Relaxed structures from a DFT study of the N-terminated rock-salt TiN(111) / MnP-type NiSi(010) junction

They can include metastable forms and reference structures, such as a clean host or a free molecule. Learned potentials proposed many of the starting structures, and made any amorphous part.

The stack (N75Ni56Si56Ti60), relaxed in r2SCAN under constraints:
247
Lattice="10.9652 0 0 0.2075 10.5021 0 0 0 35" pbc="T T F"
N 2.999 0.673 6.5
N 5.937 1.373 6.5
N 8.875 2.073 6.5
N 0.848 2.773 6.5
N 3.786 3.473 6.5
N 6.724 4.173 6.5
N 9.662 4.874 6.5
N 1.634 5.574 6.5
N 4.572 6.274 6.5
N 7.51 6.974 6.5
N 10.448 7.674 6.5
N 2.421 8.374 6.5
N 5.358 9.074 6.5
N 8.296 9.775 6.5
N 0.269 10.475 6.5
Ti 4.689 0.209 7.726
Ti 7.627 0.909 7.726
Ti 10.565 1.609 7.726
Ti 2.538 2.309 7.726
Ti 5.475 3.01 7.726
Ti 8.413 3.71 7.726
Ti 0.386 4.41 7.726
Ti 3.324 5.11 7.726
Ti 6.262 5.81 7.726
Ti 9.2 6.51 7.726
Ti 1.172 7.21 7.726
Ti 4.11 7.911 7.726
Ti 7.048 8.611 7.726
Ti 9.986 9.311 7.726
Ti 1.959 10.011 7.726
N 9.317 0.445 8.953
N 1.289 1.146 8.953
N 4.227 1.846 8.953
N 7.165 2.546 8.953
N 10.103 3.246 8.953
N 2.076 3.946 8.953
N 5.014 4.646 8.953
N 7.951 5.346 8.953
N 10.889 6.047 8.953
N 2.862 6.747 8.953
N 5.8 7.447 8.953
N 8.738 8.147 8.953
N 0.71 8.847 8.953
N 3.648 9.547 8.953
N 6.586 10.247 8.953
Ti 2.979 0.682 10.179
Ti 5.917 1.382 10.179
Ti 8.855 2.082 10.179
Ti 0.827 2.782 10.179
Ti 3.765 3.482 10.179
Ti 6.703 4.183 10.179
Ti 9.641 4.883 10.179
Ti 1.614 5.583 10.179
Ti 4.552 6.283 10.179
Ti 7.489 6.983 10.179
Ti 10.427 7.683 10.179
Ti 2.4 8.383 10.179
Ti 5.338 9.084 10.179
Ti 8.276 9.784 10.179
Ti 0.249 10.484 10.179
N 4.677 0.225 11.391
N 7.61 0.914 11.389
N 10.547 1.62 11.392
N 2.526 2.318 11.401
N 5.465 3.019 11.39
N 8.401 3.72 11.394
N 0.369 4.413 11.4
N 3.31 5.109 11.404
N 6.245 5.815 11.391
N 9.175 6.521 11.403
N 1.149 7.211 11.398
N 4.095 7.917 11.393
N 7.029 8.614 11.397
N 9.96 9.322 11.393
N 1.939 10.019 11.392
Ti 9.302 0.456 12.621
Ti 1.267 1.166 12.607
Ti 4.223 1.869 12.63
Ti 7.143 2.542 12.597
Ti 10.099 3.246 12.647
Ti 2.04 3.957 12.633
Ti 5.008 4.638 12.642
Ti 7.923 5.355 12.623
Ti 10.868 6.037 12.627
Ti 2.839 6.754 12.605
Ti 5.789 7.446 12.623
Ti 8.717 8.173 12.629
Ti 0.662 8.853 12.603
Ti 3.635 9.564 12.583
Ti 6.57 10.255 12.613
N 2.971 0.711 13.814
N 8.844 2.078 13.826
N 4.535 6.288 13.842
N 2.386 8.365 13.787
N 5.351 9.104 13.828
N 0.219 10.485 13.84
N 5.909 1.4 13.859
N 0.811 2.793 13.893
N 3.757 3.489 13.887
N 6.68 4.189 13.855
N 9.63 4.878 13.85
N 1.59 5.577 13.856
N 7.483 6.989 13.862
N 10.395 7.701 13.853
N 8.276 9.774 13.867
Ti 7.61 0.896 15.044
Ti 8.364 3.732 15.018
Ti 1.98 9.976 15.014
Ti 4.69 0.223 15.112
Ti 10.573 1.582 15.107
Ti 2.506 2.317 15.125
Ti 9.206 6.484 15.109
Ti 4.16 7.944 15.092
Ti 5.487 3.038 15.154
Ti 0.289 4.379 15.226
Ti 3.379 5.105 15.151
Ti 6.227 5.834 15.17
Ti 1.157 7.198 15.152
Ti 7.053 8.581 15.184
Ti 10.009 9.337 15.247
N 3.639 9.594 15.963
N 10.837 6.054 16.084
N 5.773 7.495 16.118
N 0.705 8.849 16.077
N 1.337 1.082 16.173
N 4.134 1.834 16.22
N 2.058 4.032 16.242
N 5 4.636 16.205
N 7.893 5.316 16.194
N 2.838 6.802 16.168
N 8.734 8.112 16.249
N 6.602 10.3 16.219
N 9.227 0.571 16.254
N 7.217 2.532 16.299
N 9.921 3.153 16.282
Si 8.683 2.155 17.273
Si 1.403 0.192 17.693
Ni 3.423 9.426 17.747
Ni 5.887 3.252 17.805
Si 7.39 5.047 17.835
Si 3.338 7.168 17.808
Si 3.992 1.869 17.947
Si 1.71 4.604 17.859
Ni 5.139 5.614 17.927
Ni 10.621 5.812 17.941
Si 9.22 7.684 17.874
Si 6.726 10.066 17.944
Ni 10.203 0.602 18.007
Ni 10.966 3.142 17.958
Ni 5.57 8.123 17.972
Ni 0.446 8.604 17.959
Ni 7.833 3.237 19.33
Ni 8.184 0.637 19.421
Si 6.115 1.566 19.368
Si 4.483 4.025 19.431
Ni 2.971 5.694 19.45
Ni 2.824 0.681 19.475
Ni 2.268 3.158 19.495
Ni 8.545 5.986 19.494
Si 6.353 6.716 19.519
Si 0.884 6.798 19.492
Ni 7.796 8.536 19.456
Si 9.964 9.457 19.495
Si 0.62 1.553 19.558
Si 9.918 4.215 19.55
Si 4.564 9.402 19.611
Ni 2.347 8.462 19.658
Ni 4.947 0.532 21.14
Si 8.903 2.268 21.084
Si 7.248 4.849 21.095
Si 1.708 4.852 21.15
Si 3.631 7.427 21.149
Si 9.065 7.567 21.149
Si 1.777 10.172 21.142
Ni 10.355 0.538 21.202
Si 3.504 2.245 21.159
Ni 5.704 3.133 21.156
Ni 0.169 3.168 21.213
Ni 5.069 5.704 21.163
Ni 10.535 5.82 21.169
Ni 0.267 8.435 21.163
Ni 5.81 8.388 21.206
Si 7.308 10.133 21.158
Ni 2.877 0.61 22.815
Ni 8.351 0.629 22.819
Si 0.729 1.507 22.821
Si 6.214 1.511 22.813
Ni 2.248 3.227 22.806
Ni 7.724 3.24 22.811
Si 4.437 4.108 22.808
Si 9.885 4.14 22.823
Ni 2.994 5.847 22.817
Ni 8.463 5.873 22.804
Si 6.317 6.733 22.807
Si 0.845 6.766 22.81
Ni 2.358 8.476 22.774
Ni 7.82 8.473 22.825
Si 4.531 9.381 22.812
Si 9.993 9.385 22.826
Ni 4.933 0.523 24.464
Ni 10.416 0.523 24.464
Si 3.491 2.256 24.464
Si 8.974 2.256 24.464
Ni 0.195 3.157 24.464
Ni 5.677 3.157 24.464
Si 1.709 4.872 24.464
Si 7.191 4.872 24.464
Ni 5.037 5.774 24.464
Ni 10.52 5.774 24.464
Si 3.595 7.507 24.464
Si 9.078 7.507 24.464
Ni 0.299 8.408 24.464
Ni 5.781 8.408 24.464
Si 1.813 10.124 24.464
Si 7.295 10.124 24.464
Ni 2.88 0.606 26.12
Ni 8.363 0.606 26.12
Si 0.726 1.508 26.12
Si 6.208 1.508 26.12
Ni 2.24 3.223 26.12
Ni 7.722 3.223 26.12
Si 4.426 4.124 26.12
Si 9.909 4.124 26.12
Ni 2.984 5.857 26.12
Ni 8.466 5.857 26.12
Si 0.83 6.759 26.12
Si 6.312 6.759 26.12
Ni 2.343 8.474 26.12
Ni 7.826 8.474 26.12
Si 4.53 9.375 26.12
Si 10.012 9.375 26.12
Ni 4.933 0.523 27.777
Ni 10.416 0.523 27.777
Si 3.491 2.256 27.777
Si 8.974 2.256 27.777
Ni 0.195 3.157 27.777
Ni 5.677 3.157 27.777
Si 1.709 4.872 27.777
Si 7.191 4.872 27.777
Ni 5.037 5.774 27.777
Ni 10.52 5.774 27.777
Si 3.595 7.507 27.777
Si 9.078 7.507 27.777
Ni 0.299 8.408 27.777
Ni 5.781 8.408 27.777
Si 1.813 10.124 27.777
Si 7.295 10.124 27.777

The stack (N75Ni56Si56Ti60), relaxed in r2SCAN under constraints:
247
Lattice="10.9652 0 0 0.2075 10.5021 0 0 0 35" pbc="T T F"
N 2.999 0.673 6.5
N 5.937 1.373 6.5
N 8.875 2.073 6.5
N 0.848 2.773 6.5
N 3.786 3.473 6.5
N 6.724 4.173 6.5
N 9.662 4.874 6.5
N 1.634 5.574 6.5
N 4.572 6.274 6.5
N 7.51 6.974 6.5
N 10.448 7.674 6.5
N 2.421 8.374 6.5
N 5.358 9.074 6.5
N 8.296 9.775 6.5
N 0.269 10.475 6.5
Ti 4.689 0.209 7.726
Ti 7.627 0.909 7.726
Ti 10.565 1.609 7.726
Ti 2.538 2.309 7.726
Ti 5.475 3.01 7.726
Ti 8.413 3.71 7.726
Ti 0.386 4.41 7.726
Ti 3.324 5.11 7.726
Ti 6.262 5.81 7.726
Ti 9.2 6.51 7.726
Ti 1.172 7.21 7.726
Ti 4.11 7.911 7.726
Ti 7.048 8.611 7.726
Ti 9.986 9.311 7.726
Ti 1.959 10.011 7.726
N 9.317 0.445 8.953
N 1.289 1.146 8.953
N 4.227 1.846 8.953
N 7.165 2.546 8.953
N 10.103 3.246 8.953
N 2.076 3.946 8.953
N 5.014 4.646 8.953
N 7.951 5.346 8.953
N 10.889 6.047 8.953
N 2.862 6.747 8.953
N 5.8 7.447 8.953
N 8.738 8.147 8.953
N 0.71 8.847 8.953
N 3.648 9.547 8.953
N 6.586 10.247 8.953
Ti 2.979 0.682 10.179
Ti 5.917 1.382 10.179
Ti 8.855 2.082 10.179
Ti 0.827 2.782 10.179
Ti 3.765 3.482 10.179
Ti 6.703 4.183 10.179
Ti 9.641 4.883 10.179
Ti 1.614 5.583 10.179
Ti 4.552 6.283 10.179
Ti 7.489 6.983 10.179
Ti 10.427 7.683 10.179
Ti 2.4 8.383 10.179
Ti 5.338 9.084 10.179
Ti 8.276 9.784 10.179
Ti 0.249 10.484 10.179
N 4.672 0.22 11.392
N 7.616 0.918 11.4
N 10.555 1.618 11.389
N 2.526 2.319 11.394
N 5.459 3.013 11.4
N 8.4 3.709 11.404
N 0.369 4.415 11.391
N 3.3 5.12 11.404
N 6.239 5.811 11.398
N 9.185 6.517 11.393
N 1.154 7.214 11.397
N 4.084 7.922 11.393
N 7.029 8.619 11.391
N 9.974 9.327 11.391
N 1.942 10.016 11.389
Ti 9.313 0.468 12.631
Ti 1.268 1.142 12.598
Ti 4.223 1.846 12.647
Ti 7.13 2.556 12.634
Ti 10.098 3.238 12.642
Ti 2.047 3.955 12.622
Ti 4.994 4.637 12.627
Ti 7.929 5.355 12.606
Ti 10.879 6.046 12.622
Ti 2.843 6.773 12.63
Ti 5.751 7.453 12.603
Ti 8.725 8.163 12.583
Ti 0.694 8.856 12.612
Ti 3.634 9.558 12.621
Ti 6.564 10.268 12.606
N 2.968 0.677 13.826
N 3.755 3.478 13.85
N 9.624 4.889 13.842
N 7.476 6.965 13.787
N 10.44 7.703 13.828
N 5.308 9.084 13.84
N 8.268 9.813 13.814
N 0.034 0 13.859
N 5.901 1.393 13.892
N 8.847 2.088 13.887
N 0.804 2.789 13.855
N 6.68 4.177 13.856
N 1.608 5.588 13.861
N 4.52 6.301 13.854
N 2.401 8.374 13.867
Ti 2.488 2.332 15.018
Ti 7.07 8.576 15.011
Ti 1.941 9.999 15.044
Ti 4.698 0.183 15.102
Ti 7.597 0.916 15.126
Ti 3.33 5.084 15.108
Ti 9.251 6.545 15.099
Ti 9.988 9.326 15.112
Ti 10.575 1.639 15.153
Ti 5.378 2.978 15.228
Ti 8.469 3.706 15.15
Ti 0.352 4.434 15.17
Ti 6.247 5.797 15.151
Ti 1.179 7.181 15.181
Ti 4.135 7.937 15.252
N 8.728 8.195 15.963
N 4.962 4.653 16.084
N 10.865 6.096 16.116
N 5.797 7.449 16.079
N 9.224 0.433 16.221
N 7.148 2.63 16.241
N 10.09 3.237 16.204
N 2.016 3.915 16.195
N 7.928 5.4 16.169
N 2.859 6.711 16.25
N 0.727 8.899 16.22
N 6.634 10.184 16.172
N 1.344 1.131 16.3
N 4.047 1.753 16.28
N 3.56 9.673 16.257
Si 2.814 0.75 17.269
Ni 8.512 8.022 17.747
Si 6.696 9.289 17.689
Ni 10.98 1.844 17.802
Si 1.51 3.643 17.834
Si 8.43 5.761 17.81
Si 9.08 0.46 17.949
Si 6.797 3.194 17.859
Ni 10.224 4.203 17.934
Ni 4.741 4.403 17.94
Si 3.343 6.278 17.874
Si 0.848 8.659 17.944
Ni 5.087 1.732 17.96
Ni 10.658 6.715 17.971
Ni 5.532 7.197 17.961
Ni 4.532 9.695 18.016
Ni 1.958 1.827 19.329
Si 0.237 0.16 19.369
Si 9.571 2.613 19.432
Ni 2.511 9.726 19.427
Ni 7.358 1.748 19.495
Ni 8.058 4.285 19.45
Ni 2.668 4.575 19.494
Si 0.475 5.309 19.521
Si 5.969 5.387 19.492
Ni 1.918 7.125 19.457
Si 4.086 8.046 19.5
Ni 8.119 9.773 19.477
Si 5.71 0.143 19.561
Si 4.041 2.806 19.553
Si 9.647 7.987 19.616
Ni 7.435 7.048 19.657
Si 3.026 0.859 21.085
Si 1.372 3.439 21.097
Si 6.866 8.76 21.142
Ni 10.242 9.623 21.141
Si 8.592 0.835 21.16
Ni 10.793 1.723 21.158
Ni 5.257 1.759 21.216
Si 6.796 3.442 21.152
Ni 10.158 4.293 21.163
Ni 4.658 4.41 21.172
Si 8.717 6.016 21.151
Si 3.187 6.157 21.151
Ni 5.356 7.025 21.165
Ni 10.898 6.977 21.209
Si 1.429 8.721 21.162
Ni 4.685 9.631 21.203
Si 0.336 0.102 22.814
Si 5.816 0.097 22.822
Ni 1.847 1.83 22.813
Ni 7.337 1.817 22.808
Si 4.008 2.73 22.826
Si 9.526 2.699 22.81
Ni 8.082 4.437 22.819
Ni 2.586 4.464 22.806
Si 0.44 5.323 22.809
Si 5.933 5.356 22.812
Ni 1.943 7.063 22.828
Ni 7.446 7.066 22.777
Si 4.117 7.975 22.828
Si 9.619 7.972 22.815
Ni 2.681 9.722 22.82
Ni 8.172 9.702 22.816
Si 3.097 0.847 24.466
Si 8.58 0.847 24.466
Ni 5.283 1.748 24.466
Ni 10.766 1.748 24.466
Si 1.315 3.463 24.466
Si 6.797 3.463 24.466
Ni 4.643 4.365 24.466
Ni 10.126 4.365 24.466
Si 3.201 6.098 24.466
Si 8.683 6.098 24.466
Ni 5.387 6.999 24.466
Ni 10.87 6.999 24.466
Si 1.418 8.714 24.466
Si 6.901 8.714 24.466
Ni 4.747 9.616 24.466
Ni 10.229 9.616 24.466
Si 0.332 0.099 26.123
Si 5.814 0.099 26.123
Ni 1.845 1.814 26.123
Ni 7.328 1.814 26.123
Si 4.032 2.715 26.123
Si 9.514 2.715 26.123
Ni 2.589 4.448 26.123
Ni 8.072 4.448 26.123
Si 0.435 5.35 26.123
Si 5.918 5.35 26.123
Ni 1.949 7.065 26.123
Ni 7.432 7.065 26.123
Si 4.135 7.966 26.123
Si 9.618 7.966 26.123
Ni 2.693 9.699 26.123
Ni 8.176 9.699 26.123
Si 3.097 0.847 27.779
Si 8.58 0.847 27.779
Ni 5.283 1.748 27.779
Ni 10.766 1.748 27.779
Si 1.315 3.463 27.779
Si 6.797 3.463 27.779
Ni 4.643 4.365 27.779
Ni 10.126 4.365 27.779
Si 3.201 6.098 27.779
Si 8.683 6.098 27.779
Ni 5.387 6.999 27.779
Ni 10.87 6.999 27.779
Si 1.418 8.714 27.779
Si 6.901 8.714 27.779
Ni 4.747 9.616 27.779
Ni 10.229 9.616 27.779

The stack (N75Ni56Si56Ti60), relaxed in r2SCAN under constraints:
247
Lattice="10.9652 0 0 0.2075 10.5021 0 0 0 35" pbc="T T F"
N 2.999 0.673 6.5
N 5.937 1.373 6.5
N 8.875 2.073 6.5
N 0.848 2.773 6.5
N 3.786 3.473 6.5
N 6.724 4.173 6.5
N 9.662 4.874 6.5
N 1.634 5.574 6.5
N 4.572 6.274 6.5
N 7.51 6.974 6.5
N 10.448 7.674 6.5
N 2.421 8.374 6.5
N 5.358 9.074 6.5
N 8.296 9.775 6.5
N 0.269 10.475 6.5
Ti 4.689 0.209 7.726
Ti 7.627 0.909 7.726
Ti 10.565 1.609 7.726
Ti 2.538 2.309 7.726
Ti 5.475 3.01 7.726
Ti 8.413 3.71 7.726
Ti 0.386 4.41 7.726
Ti 3.324 5.11 7.726
Ti 6.262 5.81 7.726
Ti 9.2 6.51 7.726
Ti 1.172 7.21 7.726
Ti 4.11 7.911 7.726
Ti 7.048 8.611 7.726
Ti 9.986 9.311 7.726
Ti 1.959 10.011 7.726
N 9.317 0.445 8.953
N 1.289 1.146 8.953
N 4.227 1.846 8.953
N 7.165 2.546 8.953
N 10.103 3.246 8.953
N 2.076 3.946 8.953
N 5.014 4.646 8.953
N 7.951 5.346 8.953
N 10.889 6.047 8.953
N 2.862 6.747 8.953
N 5.8 7.447 8.953
N 8.738 8.147 8.953
N 0.71 8.847 8.953
N 3.648 9.547 8.953
N 6.586 10.247 8.953
Ti 2.979 0.682 10.179
Ti 5.917 1.382 10.179
Ti 8.855 2.082 10.179
Ti 0.827 2.782 10.179
Ti 3.765 3.482 10.179
Ti 6.703 4.183 10.179
Ti 9.641 4.883 10.179
Ti 1.614 5.583 10.179
Ti 4.552 6.283 10.179
Ti 7.489 6.983 10.179
Ti 10.427 7.683 10.179
Ti 2.4 8.383 10.179
Ti 5.338 9.084 10.179
Ti 8.276 9.784 10.179
Ti 0.249 10.484 10.179
N 4.67 0.218 11.39
N 7.607 0.912 11.397
N 10.557 1.616 11.39
N 2.524 2.322 11.398
N 5.446 3.021 11.399
N 8.385 3.73 11.399
N 0.373 4.415 11.393
N 3.315 5.123 11.397
N 6.242 5.819 11.399
N 9.174 6.525 11.402
N 1.152 7.208 11.392
N 4.109 7.917 11.393
N 7.039 8.611 11.407
N 9.969 9.312 11.395
N 1.948 10.012 11.393
Ti 9.307 0.444 12.623
Ti 1.284 1.152 12.616
Ti 4.222 1.832 12.643
Ti 7.128 2.562 12.605
Ti 10.081 3.247 12.6
Ti 2.067 3.966 12.622
Ti 7.925 5.38 12.644
Ti 10.851 6.052 12.632
Ti 2.842 6.765 12.601
Ti 0.696 8.846 12.598
Ti 3.653 9.551 12.638
Ti 6.546 10.257 12.608
Ti 5.009 4.653 12.654
Ti 5.803 7.444 12.666
Ti 8.749 8.154 12.67
N 8.847 2.086 13.795
N 0.82 2.781 13.829
N 1.61 5.575 13.827
N 2.385 8.393 13.812
N 8.272 9.785 13.846
N 0.226 10.487 13.839
N 2.972 0.691 13.86
N 5.9 1.382 13.87
N 3.735 3.497 13.868
N 6.674 4.183 13.877
N 9.617 4.914 13.858
N 4.539 6.291 13.861
N 7.487 6.977 13.924
N 10.387 7.688 13.9
N 5.349 9.105 13.866
Ti 7.679 0.91 15.026
Ti 8.435 3.711 14.971
Ti 1.132 7.191 14.982
Ti 4.125 7.924 15.046
Ti 1.906 10.068 15.024
Ti 4.595 0.185 15.12
Ti 10.513 1.637 15.14
Ti 2.522 2.308 15.118
Ti 5.367 3.041 15.139
Ti 0.352 4.394 15.114
Ti 3.318 5.179 15.126
Ti 7.022 8.611 15.06
Ti 6.235 5.767 15.189
Ti 9.115 6.511 15.248
Ti 10.036 9.317 15.187
N 10.05 3.284 16.04
N 9.263 0.457 16.069
N 1.997 3.943 16.15
N 1.219 1.16 16.228
N 4.206 1.835 16.204
N 4.912 4.665 16.205
N 10.973 6.022 16.208
N 5.759 7.474 16.2
N 3.507 9.531 16.241
N 2.824 6.897 16.267
N 8.65 8.287 16.342
N 0.815 8.797 16.253
N 7.09 2.504 16.366
N 7.892 5.185 16.377
N 6.695 10.33 16.389
Si 2.358 8.419 17.117
Si 6.271 1.298 17.514
Si 7.72 3.75 17.576
Si 7.807 9.362 17.581
Ni 3.903 0.499 17.682
Si 0.562 1.307 17.842
Ni 4.555 3.045 17.808
Si 2.366 3.904 17.825
Ni 3.938 5.583 17.761
Ni 10.125 8.363 17.785
Ni 9.953 3.015 17.894
Ni 9.117 5.585 17.912
Si 0.272 6.366 17.891
Si 5.593 7.174 17.892
Ni 9.317 0.436 17.952
Ni 3.392 9.091 19.012
Ni 1.18 8.002 19.306
Ni 7.231 0.358 19.42
Si 3.334 2.034 19.381
Ni 1.123 2.926 19.424
Ni 6.563 2.955 19.416
Si 10.496 4.576 19.431
Si 5.105 4.667 19.432
Ni 1.736 5.447 19.384
Si 3.386 6.965 19.426
Si 8.864 7.294 19.414
Ni 6.78 8.273 19.363
Si 10.854 9.891 19.399
Si 5.334 10.043 19.393
Ni 1.76 0.428 19.543
Si 8.709 2.074 19.46
Ni 7.215 5.599 19.466
Ni 9.292 0.378 21.045
Ni 3.781 0.376 21.108
Si 0.471 1.302 21.124
Si 5.959 1.288 21.085
Ni 4.523 3.027 21.113
Ni 9.987 3.023 21.144
Si 2.358 3.879 21.107
Si 7.812 3.937 21.072
Ni 9.344 5.64 21.107
Si 0.583 6.494 21.077
Si 6.056 6.561 21.086
Ni 4.62 8.259 21.054
Ni 10.148 8.252 21.103
Si 2.385 9.165 21.068
Si 7.999 9.161 21.08
Ni 3.858 5.591 21.175
Ni 1.728 0.302 22.743
Ni 7.214 0.301 22.734
Si 3.241 2.019 22.747
Si 8.72 2.008 22.75
Ni 7.309 5.569 22.74
Si 3.348 7.293 22.732
Si 8.835 7.28 22.744
Ni 1.201 8.163 22.742
Ni 6.684 8.187 22.739
Si 5.231 9.901 22.733
Si 10.711 9.908 22.738
Ni 1.084 2.922 22.77
Ni 6.579 2.913 22.753
Si 5.155 4.648 22.777
Si 10.615 4.67 22.755
Ni 1.824 5.552 22.761
Ni 3.775 0.375 24.403
Ni 9.258 0.375 24.403
Si 0.479 1.276 24.403
Si 5.962 1.276 24.403
Ni 4.519 3.009 24.403
Ni 10.002 3.009 24.403
Si 2.365 3.91 24.403
Si 7.848 3.91 24.403
Ni 3.879 5.626 24.403
Ni 9.362 5.626 24.403
Si 0.583 6.527 24.403
Si 6.065 6.527 24.403
Ni 4.623 8.26 24.403
Ni 10.106 8.26 24.403
Si 2.469 9.162 24.403
Si 7.952 9.162 24.403
Ni 1.731 0.309 26.06
Ni 7.213 0.309 26.06
Si 3.245 2.024 26.06
Si 8.727 2.024 26.06
Ni 1.09 2.926 26.06
Ni 6.573 2.926 26.06
Si 5.131 4.659 26.06
Si 10.613 4.659 26.06
Ni 1.834 5.56 26.06
Ni 7.317 5.56 26.06
Si 3.348 7.275 26.06
Si 8.831 7.275 26.06
Ni 1.194 8.177 26.06
Ni 6.677 8.177 26.06
Si 5.235 9.91 26.06
Si 10.717 9.91 26.06
Ni 3.775 0.375 27.716
Ni 9.258 0.375 27.716
Si 0.479 1.276 27.716
Si 5.962 1.276 27.716
Ni 4.519 3.009 27.716
Ni 10.002 3.009 27.716
Si 2.365 3.91 27.716
Si 7.848 3.91 27.716
Ni 3.879 5.626 27.716
Ni 9.362 5.626 27.716
Si 0.583 6.527 27.716
Si 6.065 6.527 27.716
Ni 4.623 8.26 27.716
Ni 10.106 8.26 27.716
Si 2.469 9.162 27.716
Si 7.952 9.162 27.716
